Relaxed point defects in LiTi3S6 (P-3m1)

Each is one defect in a periodic cell, named by the atoms that it adds and removes. Nearby atoms may have rearranged, and its site needn't be the most stable one. Unless it was free, the lattice is the bulk crystal's, which may come from another functional.

One Ti vacancy (Li9S54Ti26), relaxed in r2SCAN+rVV10:
89
Lattice="-10.2417 0 0 5.1208 -8.8696 0 0 0 17.6268" pbc="T T T"
Li -6.776 -5.887 0.047
Li -3.465 -5.887 0.047
Li 0 -5.913 0.033
Li -5.121 -2.957 0.043
Li -8.487 -2.925 0.047
Li -1.755 -2.925 0.047
Li -6.831 -0.058 0.047
Li -3.411 -0.058 0.047
Li 0 0 0.298
S -1.711 -6.901 1.631
S 1.711 -6.901 1.631
S -5.121 -6.83 1.598
S 0 -3.937 1.631
S -8.476 -1.02 1.598
S -1.766 -1.02 1.598
S -6.832 -3.945 1.656
S -3.409 -3.945 1.656
S -5.121 -0.98 1.656
Ti -1.824 -8.857 3.146
Ti 1.824 -8.857 3.146
Ti -3.461 -6.021 3.146
Ti 3.461 -6.021 3.146
Ti -5.121 -2.957 3.088
Ti -1.638 -2.862 3.146
Ti 1.638 -2.862 3.146
Ti 0 -5.913 3.194
S 0 -7.895 4.443
S -1.717 -4.922 4.443
S 1.717 -4.922 4.443
S -3.392 -7.872 4.463
S 3.392 -7.872 4.463
S -5.121 -4.928 4.477
S -6.828 -1.971 4.477
S -3.414 -1.971 4.477
S 0 -1.996 4.463
S -5.121 -6.899 7.395
S -1.707 -6.898 7.396
S 1.707 -6.898 7.396
S -6.829 -3.943 7.395
S -3.413 -3.943 7.395
S 0 -3.942 7.396
S -8.535 -0.985 7.395
S -5.121 -0.984 7.395
S -1.707 -0.985 7.395
Ti -1.708 -8.868 8.8
Ti 1.708 -8.868 8.8
Ti -3.413 -5.915 8.8
Ti 0 -5.913 8.802
Ti 3.413 -5.915 8.8
Ti -5.121 -2.957 8.802
Ti -1.705 -2.956 8.8
Ti 1.705 -2.956 8.8
Ti 0 0 8.799
S -3.414 -7.884 10.208
S 0 -7.885 10.208
S 3.414 -7.884 10.208
S -5.121 -4.928 10.207
S -1.708 -4.927 10.208
S 1.708 -4.927 10.208
S -6.828 -1.971 10.207
S -3.414 -1.971 10.207
S 0 -1.97 10.208
S -5.121 -6.905 13.139
S -1.705 -6.897 13.132
S 1.705 -6.897 13.132
S -6.837 -3.947 13.126
S -3.405 -3.947 13.126
S 0 -3.944 13.132
S -8.54 -0.982 13.139
S -5.121 -0.975 13.126
S -1.702 -0.982 13.139
Ti -1.713 -8.866 14.506
Ti 1.713 -8.866 14.506
Ti -3.414 -5.92 14.506
Ti 0 -5.913 14.51
Ti 3.414 -5.92 14.506
Ti -5.121 -2.957 14.473
Ti -1.7 -2.953 14.506
Ti 1.7 -2.953 14.506
Ti 0 0 14.533
S -3.413 -7.884 16.015
S 0 -7.887 16.008
S 3.413 -7.884 16.015
S -5.121 -4.916 15.986
S -1.709 -4.926 16.008
S 1.709 -4.926 16.008
S -6.818 -1.977 15.986
S -3.424 -1.977 15.986
S 0 -1.972 16.015
